Relaxed structures from a DFT study of these cases:
- a Ga vacancy with added 3 H near the interface of amorphous HfO2 on amorphous InGa3Zn2O8
- a Ga vacancy near the interface of amorphous HfO2 on amorphous InGa3Zn2O8

They can include metastable forms and reference structures, such as a clean host or a free molecule. Learned potentials proposed many of the starting structures, and made any amorphous part.

A periodic cell (Ga29H3Hf40In10O160Zn20, charge +3, net moment 1 μB), relaxed in r2SCAN:
262
Lattice="11 0 0 0 11 0 0 0 25.96" pbc="T T T"
O 8.315 1.393 0.034
O 6.387 8.382 0.017
Ga 0.913 4.945 0.201
O 0.774 1.425 0.484
Ga 1.95 9.431 0.639
O 4.637 5.755 0.727
O 4.509 10.962 0.715
Zn 5.01 1.862 0.873
O 3.531 8.455 0.937
O 10.391 5.931 0.986
O 0.475 8.302 1.016
In 9.888 2.481 1.129
O 7.927 9.905 1.3
O 1.943 5.772 1.591
O 7.335 5.884 1.712
Zn 7.558 0.783 1.761
Zn 7.222 7.992 1.777
In 9.974 9.784 1.95
Zn 2.831 3.966 1.985
Zn 5.854 4.624 2.018
O 3.4 2.088 2.067
O 1.332 10.47 2.077
Ga 1.652 1.393 2.165
Ga 4.75 9.921 2.239
O 6.226 2.711 2.402
O 0.929 3.231 2.44
Ga 0.668 6.945 2.373
O 9.572 0.864 2.483
In 3.656 6.854 2.463
O 9.132 7.778 2.464
O 9.071 3.764 2.598
Ga 9.058 5.665 2.564
O 5.439 8.178 2.864
O 6.112 0.156 2.992
O 4.221 4.823 3.152
O 1.927 7.976 3.346
Zn 4.766 1.664 3.524
O 10.784 5.885 3.606
Zn 7.734 2.992 3.749
O 3.702 10.392 3.66
Ga 1.923 9.895 3.81
Ga 0.401 4.191 3.941
O 1.382 0.954 4.08
O 10.31 9.725 4.167
O 8.307 6.011 4.348
In 10.263 0.897 4.526
In 9.051 7.981 4.571
Ga 6.945 10.811 4.597
O 3.87 6.767 4.71
Ga 5.637 7.906 4.733
O 7.202 9.035 4.84
O 8.188 1.199 4.903
O 4.101 2.724 5.001
Ga 3.74 4.8 4.965
O 10.456 3.06 5.075
O 1.918 4.372 5.085
O 7.07 3.565 5.511
In 2.224 2.033 5.642
O 1.82 9.421 5.643
Ga 2.848 7.925 5.711
Ga 7.514 5.33 5.822
O 5.902 0.669 5.868
O 6.196 6.591 5.905
O 4.625 8.814 6.155
Zn 10.979 9.442 6.303
Zn 5.351 3.089 6.446
O 10.911 0.478 6.539
O 9.845 7.898 6.466
Ga 7.647 1.632 6.704
Ga 4.674 10.59 6.725
O 3.092 0.541 6.948
Ga 10.542 3.444 6.876
O 4.105 4.584 6.9
O 2.19 6.999 7.131
Zn 1.841 5.047 7.164
O 1.311 2.907 7.304
O 10.888 5.143 7.437
O 8.24 5.466 7.548
Zn 5.766 7.575 7.473
O 8.268 10.973 7.505
O 9.185 2.502 7.693
Ga 9.762 6.582 7.717
O 6.544 2.525 7.95
Ga 9.928 0.642 8.094
Ga 2.053 10.532 8.113
O 0.395 9.757 8.349
O 5.47 10.665 8.393
O 7.165 8.181 8.657
O 3.224 9.216 8.737
Ga 7.2 10.005 8.701
Ga 4.365 4.757 8.823
Ga 2.927 7.321 8.78
Zn 2.148 2.359 8.886
O 4.669 6.784 8.866
In 7.786 4.025 9.042
Zn 5.323 1.507 9.067
O 2.527 5.304 9.247
O 3.987 2.911 9.293
O 10.137 7.362 9.361
O 2.253 0.518 9.685
O 5.999 4.82 9.68
Ga 0.221 8.78 9.849
O 10.227 0.73 9.871
O 1.778 7.669 10.225
O 7.609 10.939 10.227
In 6.415 6.962 10.281
Ga 3.868 10.044 10.315
H 1.341 6.856 10.531
O 1.424 2.916 10.63
O 4.791 0.743 10.833
O 8.661 2.917 10.772
H 9.579 3.237 10.771
O 8.237 5.556 10.768
Ga 1.861 4.668 10.899
O 5.419 9.09 10.9
Zn 0.843 0.949 11.073
Ga 8.885 1.02 11.215
In 3.514 2.326 11.43
In 9.748 6.813 11.362
O 8.152 8.33 11.47
Ga 6.297 10.717 11.553
O 0.033 8.737 11.709
O 3.458 4.367 11.818
O 0.592 5.701 11.793
O 2.788 9.753 11.804
O 5.9 6.645 12.247
Zn 7.782 4.263 12.291
O 8.072 9.247 12.407
O 10.385 0.782 12.461
O 7.447 0.983 12.492
Ga 1.812 8.367 12.473
O 2.304 1.238 12.746
Ga 4.81 5.256 12.696
O 3.23 7.142 12.799
Zn 5.101 8.349 12.864
O 6.056 3.863 13.005
O 5.396 10.456 13.181
Zn 9.692 10.225 13.406
Zn 3.47 10.738 13.352
O 0.747 3.357 13.547
O 9.82 7.032 13.508
O 9.161 4.4 13.654
Hf 0.12 5.135 13.793
H 10.416 7.733 13.827
Hf 0.847 1.527 14.193
O 1.535 8.302 14.332
Hf 6.599 0.722 14.372
O 4.345 5.212 14.544
Hf 3.267 6.946 14.837
O 8.248 10.619 14.792
O 4.844 1.883 14.936
Zn 8.443 6.468 14.861
O 5.035 8.013 14.857
O 0.023 10.587 14.959
Hf 5.715 3.768 15.13
O 1.595 5.645 15.126
O 2.861 10.495 15.129
O 7.403 2.44 15.217
O 10.078 1.965 15.257
O 7.245 5.104 15.608
O 10.069 5.501 15.646
Hf 8.999 3.666 15.734
O 5.627 10.525 15.739
O 2.078 1.94 15.758
O 7.998 7.852 16.077
Hf 1.395 9.425 16.146
Hf 9.426 0.326 16.255
Hf 4.038 0.655 16.403
Hf 6.204 8.714 16.422
O 2.74 7.8 16.665
O 10.945 7.839 16.681
Hf 0.604 5.928 16.938
O 10.968 3.735 17.04
O 5.432 3.924 17.125
Hf 1.788 2.92 17.445
O 5.457 7.018 17.411
O 10.624 10.208 17.483
O 8.418 4.083 17.641
O 7.944 9.969 17.58
O 2.635 10.411 17.63
O 5.752 1.076 17.705
Hf 9.249 8.353 17.731
Hf 6.825 5.499 17.789
O 9.357 1.559 17.891
O 2.178 4.881 17.923
O 3.47 1.959 18.071
O 5.33 9.395 18.229
Hf 3.777 7.979 18.476
O 8.246 6.794 18.618
O 0.929 1.634 18.679
Hf 5.324 2.773 18.849
O 10.747 5.68 18.817
Hf 9.982 3.462 18.873
O 1.736 7.561 19.073
Hf 6.485 10.9 19.221
Hf 10.179 0.275 19.269
Hf 2.748 0.419 19.464
O 6.163 4.696 19.491
O 3.885 6.336 19.616
O 10.164 8.383 19.553
O 6.99 2.037 19.811
Hf 1.789 5.62 19.883
O 4.682 0.888 20.096
O 3.337 9.413 20.085
O 8.428 10.696 20.104
O 0.775 3.839 20.211
O 8.892 4.451 20.232
O 0.9 10.645 20.177
Hf 9.487 6.437 20.412
O 9.921 1.96 20.461
O 4.241 3.4 20.477
Hf 1.005 8.681 20.599
O 6.21 9.779 21.011
O 2.382 1.603 21.208
Hf 4.784 5.288 21.189
Hf 7.623 3.242 21.301
O 0.427 6.706 21.273
O 8.105 7.658 21.292
Hf 0.591 2.331 21.554
O 2.692 5.557 21.704
Hf 8.151 9.608 21.823
Hf 4.45 9.053 21.887
Hf 4.269 2.005 22.048
O 6.677 4.888 22.014
O 5.336 7.174 21.991
O 10.331 9.431 21.96
O 2.374 8.379 22.154
O 9.177 5.68 22.433
O 6.285 2.148 22.547
O 4.246 10.97 22.578
O 8.804 2.817 22.92
O 4.291 3.986 22.927
Hf 7.3 6.66 22.929
O 0.6 3.52 23.148
Hf 1.731 6.716 23.09
O 0.494 0.969 23.308
O 7.253 8.686 23.493
O 8.719 10.793 23.481
Hf 10.727 10.159 23.739
Hf 9.747 4.408 23.858
O 0.513 8.241 24.039
O 4.361 8.935 24.036
O 3.293 1.769 24.123
Hf 7.266 2.197 24.402
O 3.208 6.335 24.401
O 0.387 5.821 24.515
O 5.893 5.977 24.476
Hf 4.041 10.872 24.607
O 6.205 0.335 24.725
Hf 1.379 2.2 24.712
O 8.617 6.628 24.705
Hf 4.267 4.496 24.801
O 8.134 3.977 25.024
Hf 7.592 9.91 25.137
O 2.06 10.383 25.056
O 5.605 3.054 25.433
Hf 10.297 7.411 25.418
Hf 4.718 7.48 25.375
O 9.673 9.413 25.42
O 10.781 3.543 25.546
O 2.457 3.866 25.666
Zn 7.344 5.544 25.797

A periodic cell (Ga29H3Hf40In10O160Zn20, charge +3, net moment 1 μB), relaxed in r2SCAN:
262
Lattice="11 0 0 0 11 0 0 0 25.96" pbc="T T T"
O 8.309 1.408 0.024
O 6.37 8.384 0.012
Ga 0.907 4.932 0.174
O 0.78 1.433 0.463
Ga 1.946 9.426 0.622
O 4.623 5.751 0.724
O 4.5 10.974 0.706
Zn 5.005 1.868 0.862
O 3.538 8.467 0.923
O 10.389 5.919 0.963
O 0.475 8.297 0.978
In 9.89 2.492 1.118
O 7.915 9.912 1.287
O 1.944 5.761 1.557
Zn 7.557 0.79 1.749
O 7.332 5.892 1.703
Zn 7.222 7.996 1.768
In 9.978 9.796 1.906
Zn 2.83 3.986 1.988
Zn 5.848 4.637 2.011
O 1.329 10.477 2.049
Ga 1.657 1.398 2.15
O 3.398 2.113 2.052
Ga 4.75 9.922 2.222
Ga 0.662 6.934 2.331
O 6.219 2.725 2.392
O 0.924 3.237 2.422
O 9.146 7.784 2.422
O 9.565 0.874 2.462
In 3.647 6.875 2.467
O 9.058 3.772 2.579
Ga 9.057 5.671 2.554
O 5.444 8.181 2.864
O 6.108 0.169 2.985
O 4.223 4.858 3.16
O 1.922 7.972 3.268
Zn 4.765 1.675 3.503
O 10.79 5.882 3.583
O 3.693 10.389 3.631
Zn 7.731 3.006 3.74
Ga 1.919 9.862 3.773
Ga 0.426 4.197 3.935
O 1.393 0.963 4.062
O 10.349 9.738 4.11
O 8.316 6.059 4.329
In 10.276 0.899 4.497
In 9.095 8.017 4.531
Ga 6.949 10.814 4.58
O 3.87 6.811 4.738
Ga 5.66 7.911 4.734
O 7.228 9.042 4.817
O 8.199 1.198 4.9
O 4.118 2.721 4.994
Ga 3.752 4.831 4.965
O 10.473 3.057 5.051
O 1.938 4.385 5.084
O 7.077 3.613 5.485
In 2.255 2.004 5.637
O 1.848 9.418 5.601
Ga 7.553 5.364 5.811
Ga 2.918 7.972 5.811
O 5.944 0.649 5.898
O 6.222 6.613 5.926
O 4.681 8.836 6.191
Zn 0.049 9.47 6.332
Zn 5.379 3.114 6.413
O 9.915 7.931 6.417
O 10.902 0.474 6.519
Ga 7.661 1.588 6.705
Ga 4.718 10.599 6.786
Ga 10.587 3.427 6.85
O 4.135 4.614 6.884
O 3.13 0.538 6.961
Zn 1.918 5.089 7.153
O 2.201 7.076 7.211
O 1.329 2.853 7.297
O 10.976 5.13 7.36
O 8.34 5.486 7.514
Zn 5.812 7.596 7.496
Ga 9.907 6.585 7.62
O 8.303 10.981 7.566
O 9.188 2.531 7.666
O 6.552 2.515 7.918
Ga 9.975 0.666 8.098
Ga 2.107 10.599 8.194
O 0.452 9.804 8.395
O 5.519 10.698 8.456
O 7.197 8.211 8.704
Ga 4.415 4.795 8.815
O 3.277 9.265 8.772
Ga 7.246 10.032 8.775
Zn 2.189 2.466 8.915
O 4.685 6.834 8.892
Ga 2.922 7.343 8.9
In 7.796 3.981 8.961
Zn 5.325 1.546 9.083
O 2.566 5.309 9.167
O 4.045 2.964 9.307
O 10.231 7.352 9.301
O 6.072 4.879 9.623
H 8.593 6.364 9.563
O 2.327 0.608 9.725
O 10.29 0.904 9.846
Ga 0.436 8.658 9.803
In 6.335 7.057 10.318
Ga 3.938 10.099 10.34
O 7.69 10.969 10.312
O 8.367 5.856 10.36
O 1.856 7.606 10.377
O 1.495 3.051 10.642
O 8.605 2.994 10.808
Ga 1.866 4.856 10.847
O 4.852 0.812 10.88
H 9.47 3.421 10.918
O 5.505 9.138 10.936
Zn 0.911 1.138 11.071
Ga 8.986 1.051 11.222
In 9.891 6.908 11.403
In 3.594 2.475 11.484
O 8.239 8.379 11.581
Ga 6.348 10.823 11.597
O 3.492 4.53 11.723
O 0.094 8.76 11.707
O 2.887 9.739 11.821
O 0.498 5.601 11.867
O 6.053 6.633 12.302
Ga 1.989 8.213 12.28
O 10.467 0.807 12.424
O 8.303 9.35 12.469
O 7.479 1.164 12.569
O 2.4 1.29 12.725
Ga 4.828 5.325 12.702
Zn 7.687 3.243 12.759
O 3.41 7.078 12.782
Zn 5.209 8.347 12.917
O 5.849 3.727 12.997
Zn 10.262 9.977 13.052
O 5.453 10.458 13.193
Zn 3.495 10.735 13.348
O 9.761 6.943 13.54
O 0.878 3.27 13.617
O 9.146 4.147 13.658
Hf 0.068 4.966 13.791
H 10.351 7.576 13.983
O 1.675 8.321 14.226
Hf 1.022 1.443 14.283
Hf 6.489 0.671 14.505
O 4.323 5.209 14.553
Zn 8.342 6.424 14.842
Hf 3.255 6.944 14.832
O 5.037 7.996 14.869
O 10.944 10.472 14.854
O 4.788 1.882 14.998
O 2.578 10.761 15.035
O 1.52 5.685 15.085
O 7.993 10.553 15.06
O 10.144 1.917 15.224
O 7.364 2.446 15.155
Hf 5.626 3.766 15.16
O 7.197 5.055 15.602
O 9.984 5.415 15.624
Hf 8.982 3.583 15.773
O 5.359 10.473 15.757
O 2.108 2.084 15.879
Hf 9.435 0.299 16.14
O 7.941 7.784 16.103
Hf 1.354 9.373 16.087
Hf 3.902 0.71 16.452
Hf 6.173 8.743 16.473
O 2.73 7.844 16.633
O 10.903 7.805 16.606
Hf 0.524 5.89 16.896
O 10.926 3.702 17.06
O 5.361 3.918 17.149
O 5.422 7.026 17.417
O 10.552 10.156 17.425
Hf 1.749 2.963 17.597
O 2.573 10.398 17.583
O 5.704 1.065 17.693
O 8.351 4.05 17.657
Hf 9.188 8.306 17.721
O 7.792 9.815 17.722
O 9.296 1.519 17.81
Hf 6.777 5.497 17.784
O 2.141 4.949 17.885
O 3.42 1.946 18.155
O 5.241 9.391 18.261
Hf 3.729 7.976 18.472
O 8.209 6.747 18.632
O 0.869 1.54 18.667
O 10.701 5.674 18.806
Hf 5.304 2.75 18.863
Hf 9.907 3.442 18.869
O 1.695 7.572 19.061
Hf 10.148 0.255 19.203
Hf 6.461 10.868 19.221
Hf 2.711 0.373 19.483
O 6.138 4.687 19.493
O 10.124 8.367 19.538
O 3.841 6.326 19.612
O 6.971 2.027 19.805
Hf 1.751 5.634 19.864
O 4.657 0.868 20.108
O 0.822 3.768 20.07
O 3.287 9.404 20.087
O 8.414 10.715 20.117
O 0.842 10.623 20.184
O 8.884 4.438 20.261
O 9.889 1.952 20.419
Hf 9.449 6.432 20.411
O 4.22 3.386 20.481
Hf 0.956 8.668 20.604
O 6.185 9.76 21.002
O 2.358 1.571 21.193
Hf 4.751 5.279 21.186
Hf 7.58 3.235 21.302
O 0.396 6.682 21.259
O 8.068 7.652 21.283
Hf 0.565 2.303 21.506
O 2.652 5.533 21.689
Hf 8.134 9.604 21.811
Hf 4.425 9.039 21.886
Hf 4.248 1.986 22.042
O 6.647 4.885 22.013
O 5.301 7.162 21.988
O 10.302 9.389 21.964
O 2.349 8.361 22.143
O 9.147 5.69 22.441
O 6.257 2.138 22.545
O 4.231 10.955 22.573
O 8.777 2.803 22.903
O 4.267 3.981 22.919
Hf 7.274 6.661 22.929
O 0.57 3.509 23.082
Hf 1.715 6.699 23.083
O 0.476 0.96 23.27
O 7.218 8.69 23.479
O 8.71 10.782 23.472
Hf 10.714 10.149 23.728
Hf 9.735 4.39 23.828
O 0.499 8.23 24.026
O 4.34 8.925 24.029
O 3.278 1.755 24.102
Hf 7.251 2.196 24.398
O 3.192 6.332 24.392
O 0.362 5.807 24.49
O 5.876 5.974 24.471
Hf 4.029 10.863 24.602
O 6.198 0.331 24.718
Hf 1.365 2.19 24.681
O 8.581 6.666 24.707
Hf 4.253 4.494 24.79
O 8.121 3.986 24.999
O 2.046 10.38 25.037
Hf 7.579 9.903 25.125
O 5.594 3.053 25.418
Hf 10.282 7.405 25.403
Hf 4.706 7.475 25.372
O 9.669 9.421 25.416
O 10.771 3.53 25.51
O 2.437 3.858 25.619
Zn 7.338 5.547 25.79

A periodic cell (Ga29H3Hf40In10O160Zn20, charge +3, net moment 1 μB), relaxed in r2SCAN:
262
Lattice="11 0 0 0 11 0 0 0 25.96" pbc="T T T"
O 8.271 1.389 0.012
O 6.334 8.393 0.039
Ga 0.885 4.948 0.185
O 0.72 1.439 0.486
Ga 1.927 9.431 0.632
O 4.599 5.76 0.746
O 4.511 10.976 0.7
Zn 4.978 1.878 0.85
O 10.363 5.93 0.99
O 0.462 8.3 0.994
O 3.53 8.486 0.968
In 9.825 2.498 1.098
O 7.895 9.898 1.296
O 1.917 5.774 1.58
Zn 7.507 0.78 1.726
O 7.313 5.891 1.71
Zn 7.217 7.984 1.775
In 9.95 9.807 1.922
O 3.356 2.102 2.031
Zn 2.804 3.98 1.984
Zn 5.814 4.625 2.004
O 1.297 10.478 2.064
Ga 1.612 1.413 2.151
Ga 4.745 9.893 2.191
O 6.157 2.696 2.346
Ga 0.638 6.949 2.352
O 9.517 0.889 2.46
O 0.91 3.245 2.475
In 3.623 6.856 2.492
O 9.15 7.801 2.458
O 9.025 3.763 2.591
Ga 9.045 5.665 2.554
O 5.404 8.16 2.91
O 6.113 0.138 2.993
O 4.194 4.848 3.176
O 1.912 7.986 3.312
Zn 4.665 1.57 3.493
O 10.78 5.889 3.612
O 3.705 10.462 3.595
Zn 7.644 2.98 3.68
Ga 1.952 9.894 3.765
Ga 0.421 4.213 3.983
O 1.367 0.948 4.071
O 10.264 9.797 4.155
O 8.3 6.077 4.317
In 10.237 0.979 4.468
In 9.097 8.001 4.574
Ga 6.959 10.805 4.582
O 3.778 6.738 4.823
Ga 5.637 7.923 4.764
O 8.179 1.212 4.948
O 7.222 9.029 4.863
O 4.059 2.67 4.984
Ga 3.732 4.764 4.984
O 10.46 3.081 5.105
O 1.91 4.37 5.158
O 6.862 3.645 5.307
O 1.874 9.451 5.601
In 2.218 1.949 5.676
Ga 7.433 5.318 5.692
Ga 2.808 7.923 5.81
O 5.95 0.602 5.92
O 6.18 6.61 5.933
O 4.611 8.793 6.193
Zn 0.022 9.648 6.176
Zn 5.356 3.006 6.395
O 10.137 7.956 6.356
O 10.929 0.593 6.513
Ga 7.69 1.468 6.782
Ga 4.73 10.547 6.809
Ga 10.624 3.324 6.921
O 4.098 4.535 6.931
O 3.17 0.536 6.977
Zn 1.976 4.848 7.255
H 9.229 5.268 7.308
O 1.928 7.096 7.288
O 1.386 2.843 7.381
O 10.87 5.119 7.375
O 8.246 5.208 7.38
Zn 5.764 7.59 7.506
Ga 10.97 6.946 7.584
O 8.38 10.884 7.576
O 9.223 2.453 7.754
O 6.568 2.478 7.897
Ga 10.049 0.574 8.156
Ga 2.168 10.569 8.189
O 0.489 9.845 8.346
O 5.565 10.685 8.45
O 7.173 8.18 8.675
O 3.349 9.232 8.732
Ga 7.273 9.989 8.798
Ga 4.413 4.761 8.872
O 4.656 6.773 8.878
In 7.808 3.905 9.038
Ga 2.909 7.315 8.972
Zn 5.321 1.518 9.089
Zn 2.255 2.422 9.066
O 2.532 5.308 9.202
H 8.729 6.387 9.307
O 10.443 7.472 9.271
O 4.08 2.953 9.428
O 6.091 4.852 9.652
O 2.393 0.528 9.753
O 10.347 0.679 9.926
Ga 0.472 8.884 9.922
O 8.469 5.895 10.107
In 6.409 7.014 10.302
O 7.712 10.985 10.289
O 1.066 3.093 10.44
O 1.907 7.782 10.399
Ga 3.939 10.083 10.373
O 8.72 2.953 10.807
H 9.622 3.325 10.848
O 4.947 0.775 10.895
Ga 1.778 4.706 10.892
O 5.52 9.1 10.94
Zn 1.007 1.192 11.093
Ga 9.047 1.012 11.259
In 9.91 6.928 11.336
O 8.284 8.454 11.425
Ga 6.417 10.749 11.604
O 3.429 4.466 11.709
In 4.112 2.516 11.8
O 0.119 8.83 11.762
O 0.611 5.757 11.857
O 2.931 9.738 11.884
O 6.074 6.579 12.276
Ga 2.009 8.191 12.313
O 8.299 9.359 12.385
O 10.556 0.819 12.48
O 7.556 1.15 12.56
O 2.521 1.415 12.699
Ga 4.713 5.399 12.664
Zn 7.698 3.206 12.797
O 3.465 7.039 12.775
O 5.733 3.598 12.853
Zn 5.237 8.332 12.925
Zn 10.307 9.928 13.161
O 5.515 10.461 13.205
O 9.63 6.81 13.347
O 0.792 3.46 13.438
Zn 3.512 10.775 13.37
O 9.12 4.129 13.687
Hf 10.95 5.215 13.778
Hf 0.924 1.683 14.071
O 1.746 8.278 14.226
Hf 6.574 0.65 14.514
O 4.336 5.176 14.518
Zn 8.317 6.513 14.702
Hf 3.261 6.93 14.858
O 5.055 7.968 14.873
O 0.088 10.545 14.875
O 4.824 1.846 14.989
O 8.151 10.599 15.026
O 7.364 2.484 15.103
O 1.516 5.68 15.102
O 2.861 10.517 15.115
O 10.161 2.013 15.174
Hf 5.636 3.761 15.179
O 7.185 5.081 15.58
O 9.952 5.506 15.648
O 2.087 1.99 15.732
Hf 8.983 3.657 15.757
O 5.528 10.471 15.786
Hf 9.565 0.367 16.101
O 7.934 7.761 16.104
Hf 1.412 9.382 16.076
Hf 3.969 0.637 16.439
Hf 6.171 8.691 16.509
O 2.747 7.801 16.66
O 10.945 7.833 16.651
Hf 0.534 5.914 16.898
O 10.912 3.735 17.023
O 5.35 3.9 17.128
Hf 1.744 2.925 17.427
O 5.413 7.005 17.465
O 10.5 10.164 17.453
O 2.509 10.419 17.605
O 5.712 1.065 17.707
O 8.352 4.063 17.665
Hf 9.188 8.31 17.706
O 9.303 1.545 17.779
Hf 6.802 5.489 17.788
O 7.706 9.735 17.781
O 2.123 4.88 17.903
O 3.402 1.943 18.089
O 5.156 9.415 18.246
Hf 3.708 7.958 18.493
O 0.846 1.637 18.642
O 8.211 6.742 18.636
O 10.702 5.652 18.816
Hf 5.27 2.742 18.863
Hf 9.945 3.476 18.87
O 1.683 7.545 19.072
Hf 10.102 0.286 19.194
Hf 6.438 10.847 19.209
Hf 2.667 0.406 19.462
O 6.128 4.66 19.487
O 10.113 8.343 19.54
O 3.826 6.303 19.622
O 6.931 2.009 19.816
Hf 1.736 5.606 19.877
O 4.602 0.883 20.101
O 3.231 9.413 20.096
O 8.393 10.711 20.113
O 0.737 3.819 20.216
O 0.8 10.646 20.151
O 8.861 4.446 20.252
O 9.852 1.968 20.414
Hf 9.441 6.436 20.411
O 4.177 3.395 20.476
Hf 0.943 8.681 20.584
O 6.154 9.759 21.002
O 2.309 1.581 21.203
Hf 4.731 5.278 21.19
Hf 7.564 3.24 21.273
O 0.383 6.698 21.273
O 8.047 7.651 21.289
Hf 0.514 2.303 21.538
O 2.639 5.551 21.708
Hf 8.106 9.602 21.806
Hf 4.386 9.045 21.887
Hf 4.21 1.99 22.029
O 6.628 4.889 22.013
O 5.275 7.169 21.994
O 10.279 9.399 21.959
O 2.317 8.382 22.159
O 6.225 2.15 22.537
O 9.129 5.694 22.452
O 4.201 10.961 22.573
O 8.753 2.811 22.897
O 4.237 3.982 22.919
Hf 7.252 6.661 22.927
O 0.548 3.497 23.135
Hf 1.684 6.715 23.081
O 0.445 0.956 23.307
O 7.198 8.688 23.49
O 8.678 10.781 23.47
Hf 10.676 10.148 23.726
Hf 9.713 4.391 23.834
O 0.471 8.241 24.043
O 4.315 8.931 24.04
O 3.248 1.764 24.112
Hf 7.217 2.199 24.375
O 3.16 6.339 24.411
O 0.338 5.819 24.507
O 5.848 5.978 24.484
Hf 4.014 10.875 24.599
O 6.175 0.334 24.7
Hf 1.337 2.191 24.701
O 8.557 6.664 24.722
Hf 4.221 4.498 24.784
O 8.106 3.973 25.016
Hf 7.553 9.906 25.124
O 2.038 10.396 25.064
O 5.567 3.062 25.402
Hf 10.255 7.412 25.415
Hf 4.679 7.476 25.378
O 9.64 9.424 25.426
O 10.747 3.55 25.537
O 2.415 3.863 25.651
Zn 7.313 5.538 25.792
